Relaxed structures from a DFT study of the reaction Ge-O + H2 → Ge-H + H-O of one molecule with one Ge-O bond in amorphous GeO2

They can include metastable forms, forms that only their symmetry keeps from distorting, and reference structures, such as a clean host or a free molecule. Many lattices were held, and may come from another functional. Learned potentials proposed many of the starting structures, and made any amorphous part.

A cell of the film with the gas or its products, at a minimum along the reaction's path (36 Ge, 2 H and 72 O atoms), relaxed in r2SCAN+rVV10:
110
Lattice="11.4426 -0.0676 -0.373 -0.0677 12.4195 0.459 -0.3731 0.459 12.6983" pbc="T T T"
O 10.753 0.591 -0.297
O 5.958 0.097 0.061
Ge 0.875 6.247 0.252
O 10.022 8.03 0.654
O 2.969 10.329 0.653
Ge 9.799 11.594 0.764
Ge 11.004 1.791 0.989
O 0.958 2.863 1.008
O 9.585 2.823 1.161
O 6.219 7.223 1.343
Ge 7.455 5.962 1.433
Ge 6.962 0.207 1.485
O 7.137 4.311 1.844
O 10.96 10.724 1.772
O 8.621 12.358 1.801
O 0.846 6.125 2.026
O 1.681 8.737 2.159
O 6.956 1.746 2.304
Ge 8.208 2.976 2.25
Ge 9.448 8.074 2.314
Ge 2.774 10.083 2.397
O 8.515 9.53 2.477
O 8.61 6.566 2.61
O -0.038 0.98 2.859
O 6.301 11.335 2.958
Ge 0.931 7.504 3.116
O 4.237 9.542 3.156
O 2.047 11.415 3.273
O 10.833 7.991 3.375
Ge 0.31 11.692 3.449
Ge 7.504 10.296 3.686
O 8.955 3.19 3.825
O 4.876 6.977 4.242
Ge 4.976 8.709 4.492
O 1.926 7.401 4.553
O 6.698 9.031 4.558
O 7.27 5.283 4.72
O 8.431 11.345 4.717
O -0.145 11.019 5.007
Ge 8.262 3.936 5.24
H 3.77 4.742 5.333
Ge 5.764 5.913 5.318
O 4.696 4.536 5.532
Ge 9.875 11.136 5.662
O 0.947 5.211 5.846
O -0.048 2.677 6.011
O 7.276 2.74 6.05
O 4.425 9.316 6.036
O 9.973 0.188 6.138
Ge 1.321 6.893 6.125
O 9.526 4.63 6.244
O 1.423 0.404 6.382
Ge 11.22 4.186 6.367
O -0.157 7.636 6.624
O 6.162 6.929 6.707
O 9.629 9.788 6.74
Ge -0.068 1.189 6.93
O 2.705 7.183 7.17
Ge 3.411 8.788 7.345
O 2.088 9.947 7.258
O 4.807 2.013 7.367
Ge 10.294 8.344 7.448
Ge 6.558 2.155 7.517
H 4.943 4.838 7.558
O 8.991 7.203 7.723
O 7.159 0.525 7.752
Ge 1.938 11.561 7.904
Ge 7.278 7.247 8.044
O 0.287 4.377 8.429
Ge 3.773 1.409 8.644
O -0.216 1.623 8.639
O 2.437 2.529 8.618
O 6.893 8.861 8.6
O 3.363 12.14 8.724
Ge 5.711 4.73 8.846
O 6.768 3.28 8.863
O 4.1 8.79 8.942
O 0.543 11.386 8.961
Ge 0.838 2.905 9.23
O 6.832 6.049 9.256
O -0.232 8.652 9.305
O 8.614 11.097 9.596
Ge 5.601 9.266 9.709
Ge 7.158 12.054 9.713
O 4.419 4.62 10.045
O 5.783 10.983 10.027
Ge 0.497 10.052 10.088
O 4.422 1.365 10.269
O 7.261 0.852 10.534
O 2.126 9.889 10.734
O 8.796 8.52 10.769
O 0.717 3.065 10.949
Ge 9.226 10.215 10.981
O 10.941 10.528 11.054
O 5.694 8.406 11.233
Ge 5.824 1.509 11.3
Ge 4.609 4.254 11.743
O 5.998 3.169 11.874
O 10.396 6.21 11.855
Ge 9.115 7.381 12.073
Ge 1.528 3.806 12.314
O 1.629 5.559 12.268
O 0.727 8.332 12.343
O 3.227 3.359 12.381
Ge 2.18 9.337 12.415
O 8.544 11.012 12.384
O 7.71 6.44 12.471
Ge 4.935 7.518 12.534
O 4.914 5.758 12.56
O 3.33 8.085 12.823

A cell of the film after the reaction (36 Ge, 2 H and 72 O atoms), relaxed in r2SCAN+rVV10:
110
Lattice="11.4426 -0.0676 -0.373 -0.0677 12.4195 0.459 -0.3731 0.459 12.6983" pbc="T T T"
O 10.739 0.573 -0.323
O 5.934 0.063 0.054
Ge 0.891 6.24 0.231
O 10.003 7.987 0.665
O 2.981 10.324 0.67
Ge 9.798 11.573 0.751
Ge 11.01 1.777 0.956
O 0.969 2.838 0.962
O 9.592 2.806 1.156
O 6.215 7.178 1.331
Ge 7.454 5.924 1.448
Ge 6.952 0.16 1.472
O 7.138 4.268 1.839
O 10.968 10.713 1.754
O 8.615 12.339 1.782
O 0.876 6.096 2.001
O 1.678 8.715 2.128
Ge 8.205 2.929 2.236
O 6.946 1.703 2.287
Ge 9.45 8.031 2.332
Ge 2.776 10.051 2.411
O 8.547 9.502 2.532
O 8.583 6.539 2.643
O -0.021 0.973 2.826
O 6.285 11.274 2.916
Ge 0.959 7.468 3.097
O 4.228 9.498 3.182
O 2.041 11.372 3.3
O 10.853 7.931 3.359
Ge 0.306 11.681 3.437
Ge 7.486 10.27 3.697
O 8.927 3.117 3.831
O 4.898 6.94 4.239
O 1.957 7.419 4.534
Ge 4.968 8.662 4.52
O 6.684 9.028 4.599
O 11.244 10.982 4.622
O 7.133 5.121 4.683
O 8.367 11.39 4.698
Ge 8.165 3.818 5.232
Ge 5.689 5.844 5.349
O 4.387 4.703 5.619
Ge 9.824 11.25 5.634
O 0.548 5.464 5.772
H 4.633 3.802 5.886
O 9.947 0.37 6.001
O 7.13 2.627 5.998
O 0.059 2.801 5.97
Ge 1.243 7.026 6.094
O 4.401 9.263 6.059
O 1.411 0.436 6.355
Ge 11.105 4.254 6.365
O 9.354 4.45 6.357
O -0.052 8.102 6.517
O 6.208 6.893 6.681
Ge -0.057 1.29 6.844
O 9.581 10.009 6.836
O 2.596 7.212 7.202
O 2.111 10.011 7.307
O 4.799 2.15 7.402
Ge 10.302 8.526 7.4
Ge 3.37 8.785 7.372
Ge 6.565 2.074 7.546
O 9.059 7.292 7.539
H 5.179 4.817 7.56
O 7.024 0.404 7.762
Ge 1.933 11.628 7.917
Ge 7.365 7.231 7.971
O 0.267 4.464 8.391
Ge 3.747 1.493 8.65
O -0.247 1.705 8.556
O 2.419 2.615 8.649
O 6.912 8.806 8.587
O 3.374 12.234 8.687
O 6.913 3.183 8.876
Ge 5.931 4.686 8.854
O 4.097 8.728 8.952
O 0.562 11.479 9.006
Ge 0.79 2.979 9.189
O 7.089 5.985 9.191
O -0.285 8.75 9.306
O 8.599 11.06 9.611
Ge 5.614 9.163 9.706
Ge 7.116 11.968 9.745
O 4.595 4.646 10.006
Ge 0.496 10.117 10.1
O 5.772 10.873 10.084
O 4.434 1.386 10.25
O 7.241 0.793 10.536
O 2.122 9.923 10.743
O 8.797 8.486 10.779
O 0.628 3.119 10.906
Ge 9.228 10.18 10.993
O 10.933 10.549 11.078
O 5.723 8.23 11.184
Ge 5.82 1.481 11.305
Ge 4.624 4.227 11.704
O 10.41 6.19 11.845
O 6.005 3.136 11.888
Ge 9.112 7.339 12.077
O 3.201 3.32 12.228
O 1.646 5.554 12.241
Ge 1.511 3.805 12.257
O 0.733 8.325 12.319
Ge 2.178 9.343 12.418
O 8.534 10.972 12.395
O 7.724 6.378 12.49
Ge 4.92 7.458 12.531
O 4.84 5.702 12.594
O 3.342 8.098 12.802

A cell of the film after the gas was taken out (36 Ge and 72 O atoms), relaxed in r2SCAN+rVV10:
108
Lattice="11.4426 -0.0676 -0.373 -0.0677 12.4195 0.459 -0.3731 0.459 12.6983" pbc="T T T"
O 6.012 0.046 -0.041
O 10.055 7.965 0.684
Ge 9.849 11.534 0.702
O 1.028 2.783 0.83
O 3.059 10.293 0.801
Ge 11.065 1.738 0.857
O 9.626 2.747 1.001
Ge 7.456 5.877 1.338
O 6.101 6.993 1.281
Ge 7.004 0.096 1.399
O 7.162 4.196 1.604
O 11.046 10.693 1.681
O 8.671 12.25 1.778
O 0.957 6.061 1.95
Ge 8.24 2.894 2.079
O 1.59 8.722 2.136
O 7.002 1.65 2.195
Ge 9.452 7.953 2.333
O 8.639 9.478 2.534
Ge 2.735 9.996 2.513
O 8.52 6.49 2.591
O 0.01 0.957 2.752
O 6.31 11.209 2.839
Ge 0.957 7.408 3.08
O 4.12 9.312 3.298
O 10.832 7.756 3.38
O 2.028 11.327 3.402
Ge 0.288 11.658 3.417
O 8.992 3.202 3.631
Ge 7.448 10.139 3.639
O 6.632 8.758 4.284
O 1.974 7.428 4.512
O 11.122 10.888 4.531
O 6.943 4.89 4.619
Ge 4.936 8.496 4.591
O 4.831 6.743 4.705
O 8.218 11.087 4.88
Ge 8.224 3.783 5.083
O 0.825 5.267 5.659
Ge 6.055 5.949 5.683
Ge 9.777 11.078 5.651
O 7.453 2.394 5.83
O -0.124 2.695 5.83
O 9.869 0.219 5.974
O 9.421 4.611 6.083
Ge 1.329 6.891 6.064
O 1.306 0.371 6.203
Ge 11.139 4.209 6.188
O 4.614 9.176 6.177
O 7.175 7.084 6.415
O -0.144 7.657 6.582
Ge -0.157 1.207 6.748
O 9.8 9.861 6.904
O 5.265 5.059 6.977
O 2.132 10.016 7.09
O 2.643 7.214 7.184
Ge 6.636 2.076 7.33
O 4.873 2.187 7.31
Ge 3.382 8.803 7.355
Ge 10.54 8.412 7.532
O 7.039 0.406 7.653
Ge 1.972 11.631 7.747
O 11.137 1.584 8.079
Ge 7.586 7.342 8.098
O 0.279 4.38 8.226
O 9.324 7.337 8.187
O 3.486 12.227 8.366
Ge 3.815 1.449 8.498
O 2.392 2.453 8.528
O 7.045 3.343 8.503
Ge 5.941 4.728 8.568
O 6.888 8.87 8.588
O 4.038 8.821 8.971
O 0.761 11.531 9.013
Ge 0.78 2.902 9.05
O 6.898 6.094 9.14
O 0.206 8.742 9.242
O 8.631 11.096 9.52
O 4.543 4.46 9.595
Ge 7.144 12.004 9.64
Ge 5.582 9.244 9.691
O 5.779 10.956 10.023
O 4.447 1.255 10.12
Ge 0.692 10.183 10.119
O 7.282 0.851 10.409
O 8.889 8.533 10.737
O 0.572 3.135 10.757
O 2.263 10.05 10.884
Ge 9.285 10.236 10.895
O 10.989 10.594 10.987
Ge 5.824 1.445 11.186
O 5.69 8.419 11.23
Ge 4.588 4.203 11.342
O 5.963 3.138 11.645
O 10.441 6.212 11.816
O 3.176 3.324 11.922
Ge 9.171 7.39 12.043
Ge 1.491 3.802 12.091
O 1.65 5.549 12.149
O 4.843 5.717 12.13
O 10.398 0.985 12.294
O 0.761 8.357 12.307
O 8.578 10.966 12.322
O 7.733 6.481 12.393
Ge 4.888 7.434 12.428
Ge 2.221 9.353 12.505
O 3.313 8.025 12.83
Ge 0.564 6.709 12.878

A cell of the film with the gas or its products, at a minimum along the reaction's path (36 Ge, 2 H and 72 O atoms), relaxed in r2SCAN+rVV10:
110
Lattice="11.9924 -0.0531 -0.4534 -0.0619 13.0124 -0.0189 -0.4539 0.0146 11.75" pbc="T T T"
O 10.181 2.995 -0.314
Ge 10.521 12.806 -0.279
Ge 7.848 6.263 -0.24
O 6.146 6.556 0.193
Ge 1.089 11.539 0.167
O 6.058 2.478 0.398
Ge 11.745 3.353 0.423
O 11.711 0.851 0.631
O 11.632 5.127 0.628
O 4.663 12.917 0.555
O 9.115 12.683 0.749
O 4.493 10.143 1.019
Ge 8.369 11.109 0.991
O 8.757 5.578 1.062
Ge 5.189 11.63 1.615
Ge 10.389 5.787 1.69
O 4.104 4.301 1.791
O 9.567 10.151 1.832
Ge 5.495 3.191 1.88
O 6.898 11.367 1.897
O 1.231 11.806 1.9
O 10.588 7.497 2.015
O 2.499 1.244 2.132
Ge 0.908 0.483 2.322
O 6.823 4.188 2.455
O 0.012 2.865 2.559
Ge 9.544 8.685 2.78
O 7.832 8.295 2.917
O 5.093 1.941 3.079
O 4.449 12.156 3.114
Ge 3.803 0.765 3.248
O 10.45 4.909 3.222
Ge 3.656 4.825 3.408
Ge 11.177 3.334 3.566
O 3.038 6.46 3.576
O 0.346 0.54 3.979
O 2.571 3.589 4.015
O 5.254 8.111 3.967
O 9.861 2.286 4.092
Ge 6.718 4.663 4.152
O 10.219 9.062 4.346
Ge 6.937 7.832 4.363
O 5.016 4.793 4.528
O 7.475 6.168 4.636
Ge 3.818 7.488 4.786
O 1.45 11.189 4.805
O 3.073 0.665 4.859
O 7.378 3.308 5.001
Ge 1.439 12.903 5.128
O 2.579 8.656 5.199
O 0.217 3.311 5.438
Ge 9.003 2.899 5.488
Ge 1.911 3.695 5.629
O 7.364 8.83 5.748
Ge 10.97 8.404 5.769
O -0.206 6.915 6.005
Ge 1.77 9.973 6.021
O 9.885 4.286 6.139
O 2.098 5.358 6.125
O 4.428 6.761 6.279
O 0.976 0.386 6.736
O 8.608 1.808 6.805
O 0.235 9.546 6.758
O 2.641 2.753 6.896
Ge 0.982 6.261 7.118
O 9.811 8.147 7.055
Ge 8.084 8.357 7.276
O 2.614 10.861 7.264
O 5.852 1.502 7.357
O 6.984 4.177 7.523
Ge 1.998 1.374 7.769
Ge 7.262 2.445 7.77
Ge 10.54 4.488 7.762
Ge 3.842 7.326 7.826
O 7.163 6.972 7.864
O 2.066 7.387 7.941
O 4.528 8.941 7.851
O 5.302 11.665 7.92
H 11.502 11.941 8.047
O 0.166 5.199 8.252
Ge 3.995 10.538 8.289
Ge 5.066 0.324 8.382
O 3.327 0.435 8.392
H 11.331 11.291 8.368
Ge 7.685 5.437 8.522
O 9.439 5.55 8.613
O 7.907 9.535 8.566
O 10.58 2.988 8.657
O 1.032 1.895 9.115
O 4.508 6.442 9.201
O 7.806 2.389 9.44
Ge 9.503 2.291 9.845
O 9.903 0.59 9.951
O 5.636 0.663 10.004
O 3.588 10.807 9.969
O 7.176 5.173 10.169
Ge 7.408 9.146 10.202
O 5.684 8.87 10.325
Ge 4.785 7.387 10.675
Ge 1.502 1.678 10.794
O 3.194 2.13 10.894
O 8.208 7.756 10.949
O 3.227 8.05 11.118
O 7.699 10.618 11.079
O 10.904 11.319 11.124
O 1.291 12.964 11.071
Ge 4.657 1.275 11.306
Ge 3.116 9.793 11.322
O 1.396 10.057 11.499
O 0.682 2.984 11.654

A cell of the film with the gas or its products, at a minimum along the reaction's path (36 Ge, 2 H and 72 O atoms), relaxed in r2SCAN+rVV10:
110
Lattice="11.9924 -0.0531 -0.4534 -0.0619 13.0124 -0.0189 -0.4539 0.0146 11.75" pbc="T T T"
O 6.179 6.551 0.125
Ge 0.928 11.512 0.098
Ge 10.237 12.589 0.101
Ge 11.783 3.235 0.322
O 6.134 2.517 0.367
O 5.009 12.815 0.498
O 11.583 0.74 0.588
O 11.681 4.99 0.635
O 8.78 5.598 1.001
O 4.259 10.153 1.03
Ge 8.312 10.747 1.21
O 9.325 12.145 1.529
O 9.452 9.479 1.574
Ge 5.175 11.507 1.635
O 4.134 4.314 1.735
Ge 10.395 5.575 1.683
Ge 5.53 3.216 1.84
O 1.095 11.777 1.831
O 2.487 1.139 2.022
O 6.784 10.922 2.043
Ge 0.847 0.479 2.262
O 10.728 7.159 2.344
O 0.108 2.688 2.46
O 6.816 4.224 2.49
Ge 9.572 8.356 2.887
O 5.079 1.928 2.982
O 10.311 4.519 3.089
O 7.873 7.966 3.073
O 4.427 12.15 3.082
Ge 3.79 0.761 3.174
Ge 3.674 4.812 3.356
Ge 11.22 3.062 3.476
O 3.118 6.468 3.51
O 0.346 0.52 3.947
O 2.524 3.599 3.897
O 5.29 8.114 4.029
O 9.938 2.011 4.072
Ge 6.686 4.562 4.225
O 10.205 9.09 4.347
O 4.966 4.636 4.546
Ge 6.924 7.708 4.521
O 3.066 0.73 4.791
Ge 3.823 7.482 4.772
O 1.52 11.204 4.758
O 7.406 3.146 4.919
O 7.359 6.034 4.898
Ge 1.464 12.916 5.083
O 2.558 8.627 5.184
Ge 9.056 2.78 5.372
O 0.243 3.213 5.364
Ge 1.907 3.715 5.528
Ge 10.977 8.494 5.794
O 7.387 8.79 5.824
O 2.068 5.409 5.927
O 9.884 4.237 5.953
O -0.211 7.01 5.968
Ge 1.808 9.993 5.989
O 4.436 6.739 6.262
O 1.031 0.411 6.702
O 8.705 1.724 6.72
O 0.259 9.639 6.741
O 2.642 2.85 6.856
Ge 1.032 6.326 6.993
O 9.857 8.243 7.114
O 2.686 10.885 7.203
O 5.961 1.458 7.257
O 7.031 4.138 7.44
Ge 8.119 8.366 7.362
Ge 10.6 4.508 7.54
Ge 2.075 1.419 7.691
Ge 7.377 2.409 7.673
Ge 3.888 7.338 7.809
O 4.57 8.954 7.838
O 7.218 6.961 7.926
O 2.109 7.404 7.877
O 5.338 11.664 7.961
O 0.23 5.212 8.074
Ge 5.143 0.352 8.329
O 3.402 0.498 8.321
Ge 4.019 10.544 8.287
O 10.757 3.02 8.447
O 9.501 5.512 8.441
Ge 7.749 5.374 8.466
O 7.906 9.581 8.613
H -0.321 2.69 8.909
O 1.127 1.899 9.095
O 4.539 6.476 9.196
H 10.577 0.915 9.312
O 8.024 2.444 9.284
O 5.746 0.775 9.911
O 3.512 10.794 9.942
Ge 9.48 1.75 9.96
O 7.266 5.117 10.122
Ge 7.413 9.203 10.253
O 5.679 8.941 10.368
Ge 4.794 7.44 10.665
Ge 1.597 1.57 10.789
O 8.695 0.444 10.909
O 3.283 1.981 10.923
O 8.213 7.752 10.865
O 10.744 11.364 11.018
O 1.254 12.872 10.983
O 3.201 8.052 11.075
O 9.85 2.969 11.209
O 7.677 10.647 11.207
Ge 4.821 1.237 11.3
Ge 2.981 9.788 11.282
Ge 7.425 6.267 11.427
O 1.249 10.033 11.399
O 0.773 2.864 11.637

A cell of the film after the reaction (36 Ge, 2 H and 72 O atoms), relaxed in r2SCAN+rVV10:
110
Lattice="11.9924 -0.0531 -0.4534 -0.0619 13.0124 -0.0189 -0.4539 0.0146 11.75" pbc="T T T"
O 6.184 6.558 0.129
Ge 0.901 11.498 0.085
Ge 10.211 12.589 0.1
Ge 11.792 3.242 0.32
O 6.13 2.538 0.358
O 5.083 12.808 0.49
O 11.571 0.724 0.592
O 11.69 4.996 0.632
O 8.788 5.603 0.999
O 4.214 10.179 1.037
Ge 8.302 10.741 1.22
O 9.296 12.155 1.529
O 9.458 9.489 1.589
Ge 5.173 11.506 1.637
O 4.134 4.335 1.731
Ge 10.402 5.58 1.681
Ge 5.525 3.231 1.833
O 1.078 11.748 1.82
O 2.477 1.113 2.011
O 6.768 10.88 2.047
Ge 0.839 0.449 2.255
O 10.734 7.164 2.343
O 0.109 2.687 2.453
O 6.814 4.232 2.489
Ge 9.578 8.356 2.893
O 5.066 1.942 2.969
O 10.319 4.525 3.087
O 7.88 7.96 3.079
O 4.433 12.164 3.08
Ge 3.785 0.769 3.168
Ge 3.674 4.823 3.355
Ge 11.222 3.062 3.467
O 3.121 6.48 3.513
O 0.342 0.508 3.94
O 2.526 3.605 3.891
O 5.296 8.114 4.043
O 9.936 2.011 4.057
Ge 6.686 4.564 4.225
O 10.209 9.088 4.356
O 4.966 4.645 4.545
Ge 6.932 7.707 4.529
O 3.061 0.743 4.785
Ge 3.828 7.483 4.783
O 1.534 11.207 4.754
O 7.405 3.146 4.916
O 7.362 6.031 4.905
Ge 1.465 12.918 5.079
O 2.564 8.628 5.198
Ge 9.056 2.772 5.362
O 0.245 3.203 5.355
Ge 1.906 3.715 5.522
Ge 10.981 8.498 5.805
O 7.398 8.789 5.829
O 2.063 5.411 5.918
O 9.887 4.225 5.95
O -0.218 7.008 5.985
Ge 1.814 10 5.991
O 4.432 6.737 6.274
O 1.03 0.412 6.698
O 8.704 1.716 6.708
O 0.264 9.647 6.741
O 2.637 2.854 6.855
Ge 1.03 6.316 6.997
O 9.865 8.26 7.131
O 5.968 1.454 7.245
O 2.688 10.896 7.204
O 7.028 4.138 7.439
Ge 8.126 8.369 7.369
Ge 10.603 4.488 7.538
Ge 2.073 1.42 7.688
Ge 7.38 2.409 7.665
Ge 3.88 7.338 7.819
O 4.557 8.957 7.847
O 7.231 6.961 7.932
O 2.102 7.39 7.891
O 5.339 11.667 7.974
O 0.237 5.184 8.068
Ge 5.144 0.359 8.323
O 3.404 0.501 8.314
Ge 4.016 10.55 8.294
O 10.761 2.998 8.442
O 9.508 5.497 8.439
Ge 7.755 5.369 8.466
O 7.902 9.586 8.616
H -0.313 2.674 8.911
O 1.131 1.892 9.098
O 4.539 6.483 9.206
H 10.589 0.901 9.329
O 8.045 2.457 9.269
O 5.752 0.809 9.896
O 3.505 10.801 9.948
Ge 9.492 1.753 9.956
O 7.27 5.12 10.123
Ge 7.413 9.209 10.256
O 5.677 8.951 10.376
Ge 4.795 7.449 10.673
Ge 1.595 1.555 10.793
O 8.683 0.461 10.907
O 3.281 1.958 10.937
O 8.214 7.759 10.868
O 10.714 11.359 11.013
O 1.238 12.86 10.982
O 3.201 8.058 11.084
O 9.861 2.975 11.203
O 7.681 10.65 11.214
Ge 4.834 1.241 11.298
Ge 2.962 9.793 11.281
Ge 7.429 6.272 11.428
O 1.225 10.023 11.375
O 0.779 2.857 11.636

A cell of the film with the gas or its products, at a minimum along the reaction's path (36 Ge, 2 H and 72 O atoms), relaxed in r2SCAN+rVV10:
110
Lattice="11.9924 -0.0531 -0.4534 -0.0619 13.0124 -0.0189 -0.4539 0.0146 11.75" pbc="T T T"
O 10.192 2.95 -0.339
Ge 7.89 6.214 -0.274
Ge 10.528 12.756 -0.308
Ge 1.095 11.487 0.134
O 6.187 6.51 0.154
O 6.074 2.458 0.351
Ge 11.761 3.308 0.389
O 4.712 12.887 0.549
O 11.731 0.797 0.592
O 11.657 5.081 0.598
O 9.137 12.642 0.742
O 8.786 5.532 1.038
O 4.495 10.115 1.017
Ge 8.398 11.064 0.983
Ge 5.214 11.593 1.609
Ge 10.418 5.741 1.665
Ge 5.516 3.165 1.839
O 4.133 4.285 1.762
O 9.604 10.112 1.821
O 6.921 11.304 1.884
O 1.236 11.752 1.867
O 10.619 7.451 1.988
O 2.513 1.192 2.099
Ge 0.921 0.431 2.29
O 6.849 4.154 2.419
O 0.034 2.812 2.521
Ge 9.581 8.64 2.761
O 7.868 8.257 2.899
O 5.114 1.916 3.038
O 4.476 12.132 3.105
Ge 3.824 0.742 3.218
O 10.484 4.859 3.195
Ge 3.695 4.805 3.383
Ge 11.209 3.282 3.532
O 3.078 6.439 3.557
O 0.362 0.491 3.948
O 2.609 3.565 3.982
O 5.293 8.088 3.957
O 9.895 2.23 4.057
Ge 6.755 4.624 4.118
Ge 6.977 7.795 4.347
O 10.263 9.015 4.323
O 5.056 4.763 4.502
O 7.513 6.128 4.61
O 3.091 0.664 4.828
Ge 3.853 7.468 4.77
O 1.513 11.166 4.78
O 7.414 3.259 4.953
Ge 1.468 12.881 5.098
O 2.612 8.629 5.197
O 0.258 3.256 5.396
Ge 9.034 2.842 5.451
Ge 1.945 3.659 5.596
O 7.409 8.791 5.731
Ge 11.017 8.373 5.752
O -0.161 6.884 5.993
Ge 1.807 9.957 6.008
O 9.932 4.22 6.101
O 2.135 5.324 6.09
O 4.46 6.735 6.261
O 0.999 0.348 6.708
O 0.265 9.537 6.734
O 8.629 1.756 6.769
O 2.662 2.725 6.877
O 9.857 8.115 7.036
Ge 1.024 6.215 7.098
O 5.875 1.471 7.311
Ge 8.131 8.319 7.258
O 2.634 10.837 7.266
O 7.063 4.15 7.462
Ge 2.011 1.342 7.741
Ge 7.287 2.413 7.727
Ge 10.581 4.429 7.725
O 7.208 6.937 7.846
Ge 3.873 7.301 7.807
O 4.552 8.919 7.839
O 2.097 7.341 7.933
O 5.322 11.644 7.894
O 0.214 5.125 8.212
Ge 5.087 0.306 8.35
Ge 4.023 10.516 8.28
O 3.349 0.422 8.373
Ge 7.744 5.4 8.486
O 10.594 2.938 8.635
O 9.497 5.519 8.564
O 7.961 9.495 8.551
H 4.611 3.48 8.96
O 1.053 1.862 9.092
O 4.553 6.427 9.179
O 7.815 2.351 9.402
H 5.092 3.663 9.501
Ge 9.509 2.248 9.82
O 9.899 0.543 9.925
O 5.655 0.619 9.977
O 3.629 10.782 9.964
O 7.238 5.122 10.134
Ge 7.462 9.109 10.185
O 5.734 8.85 10.314
Ge 4.831 7.37 10.652
Ge 1.51 1.622 10.771
O 3.195 2.072 10.911
O 8.252 7.708 10.923
O 1.299 12.904 11.025
O 3.27 8.023 11.099
O 7.756 10.577 11.067
O 10.913 11.272 11.076
Ge 4.678 1.235 11.277
Ge 3.138 9.764 11.308
O 1.413 10.009 11.465
O 0.689 2.935 11.616

A cell of the film with the gas or its products, at a minimum along the reaction's path (36 Ge, 2 H and 72 O atoms), relaxed in r2SCAN+rVV10:
110
Lattice="11.9924 -0.0531 -0.4534 -0.0619 13.0124 -0.0189 -0.4539 0.0146 11.75" pbc="T T T"
O 10.154 2.845 -0.313
Ge 7.788 5.842 -0.057
Ge 1.093 11.395 0.106
O 6.034 6.139 0.151
O 8.981 12.591 0.229
O 5.936 2.489 0.283
Ge 11.686 3.327 0.413
O 11.526 5.105 0.52
O 4.598 12.878 0.516
O 11.623 0.681 0.737
Ge 8.38 11.008 0.705
O 4.393 10.094 1.123
O 8.734 5.568 1.378
Ge 5.187 11.591 1.548
O 6.913 11.333 1.597
Ge 10.442 5.851 1.702
O 9.645 10.297 1.697
Ge 5.373 3.174 1.791
O 3.988 4.293 1.786
O 10.594 7.594 1.829
O 1.232 11.606 1.85
O 2.461 1.094 2.115
Ge 0.9 0.265 2.308
O 6.775 4.098 2.281
O 0.006 2.875 2.536
Ge 9.563 8.798 2.6
O 7.808 8.572 2.69
O 5.046 1.935 3
O 4.567 12.153 3.091
Ge 3.811 0.711 3.211
O 10.769 5.1 3.266
Ge 3.649 4.861 3.42
Ge 11.258 3.427 3.551
O 2.972 6.463 3.649
Ge 6.786 4.775 3.91
O 5.244 8.108 3.923
O 0.367 0.395 3.968
O 9.833 2.506 4.014
O 2.652 3.62 4.144
O 7.625 6.293 4.051
Ge 6.979 7.935 4.116
O 10.222 9.09 4.187
O 5.116 4.995 4.379
O 3.119 0.695 4.836
Ge 3.862 7.468 4.811
O 1.741 11.188 4.811
O 7.404 3.558 4.966
Ge 1.514 12.886 5.119
O 2.664 8.652 5.274
Ge 9.008 3.084 5.443
O 0.255 3.241 5.435
O 7.458 8.872 5.529
Ge 10.999 8.465 5.607
Ge 1.92 3.682 5.729
O -0.119 7.004 5.857
Ge 1.832 9.967 6.056
O 9.899 4.431 6.159
O 4.371 6.689 6.321
O 2.022 5.293 6.383
O 0.198 9.669 6.605
O 1.008 0.31 6.722
O 8.653 1.891 6.675
O 7.474 6.492 6.822
O 2.662 2.681 6.941
O 9.873 8.211 6.92
Ge 8.121 8.111 6.971
Ge 0.861 6.346 7.151
O 5.98 1.227 7.272
O 2.568 10.719 7.45
Ge 7.3 2.274 7.744
O 6.753 3.933 7.657
Ge 1.998 1.296 7.783
Ge 10.37 4.656 7.842
Ge 3.721 7.264 7.844
O 1.966 7.491 7.929
O 4.556 8.804 7.957
O 5.297 11.526 7.967
Ge 7.403 5.446 8.257
Ge 5.075 0.203 8.35
O 3.338 0.358 8.385
O -0.103 5.567 8.384
Ge 4.01 10.4 8.381
O 7.7 8.895 8.48
O 10.606 3.126 8.655
O 9.109 5.459 8.747
O 0.973 1.786 9.094
H 6.473 6.168 9.181
O 4.249 6.308 9.24
O 7.92 2.035 9.37
O 10.299 0.637 9.842
Ge 9.607 2.251 9.782
O 5.6 0.647 9.965
O 3.716 10.64 10.088
Ge 7.379 8.682 10.179
O 5.657 8.58 10.482
O 7.399 4.437 10.656
Ge 4.68 7.14 10.749
Ge 1.412 1.588 10.781
O 3.099 2.075 10.862
O 8.107 7.247 10.908
O 7.844 10.179 10.925
H 6.952 3.661 11.045
O 10.924 11.222 11.002
O 1.28 12.876 11.094
Ge 4.564 1.216 11.237
O 3.199 7.879 11.318
Ge 10.133 12.757 11.319
Ge 3.121 9.635 11.4
O 1.394 9.92 11.409
O 0.597 2.885 11.641
